Relaxed structures: ZrNCl on Sb2Te3

In the stack, the two sheets are strained by up to about 3% to share a cell.

The stack (Cl8N8Sb6Te9Zr8), relaxed in r2SCAN+rVV10:
39
Lattice="7.2979 0 0 -3.6489 6.3201 0 0 0 31.1573" pbc="T T F"
Te 0 0.001 6.975
Te 3.65 2.107 6.976
Te 0.001 4.214 6.975
Sb 2.433 0.001 8.693
Sb -1.215 2.106 8.694
Sb 2.433 4.215 8.693
Te 4.867 0.003 10.69
Te 1.218 2.105 10.691
Te 4.864 4.214 10.692
Sb 3.649 2.108 12.686
Sb 0.001 4.214 12.69
Sb -3.647 6.319 12.689
Te -1.211 2.118 14.401
Te 2.426 4.213 14.412
Te -1.213 6.311 14.408
Cl 0.307 4.383 17.949
Cl 2.131 1.233 17.961
Cl 5.779 1.212 17.97
Cl 3.967 4.384 17.956
Zr 0.311 2.277 19.746
Zr 3.959 2.277 19.747
Zr -1.514 5.436 19.744
Zr 2.135 5.437 19.745
N 0.311 0.169 20.189
N 3.957 0.169 20.189
N -1.514 3.33 20.188
N 2.134 3.332 20.188
N 0.311 2.277 21.893
N 3.959 2.277 21.893
N -1.514 5.436 21.893
N 2.135 5.437 21.893
Zr 0.311 0.17 22.336
Zr 3.959 0.17 22.336
Zr -1.514 3.33 22.336
Zr 2.135 3.331 22.336
Cl 2.131 1.221 24.123
Cl 5.78 1.222 24.123
Cl 0.306 4.381 24.123
Cl 3.955 4.381 24.123
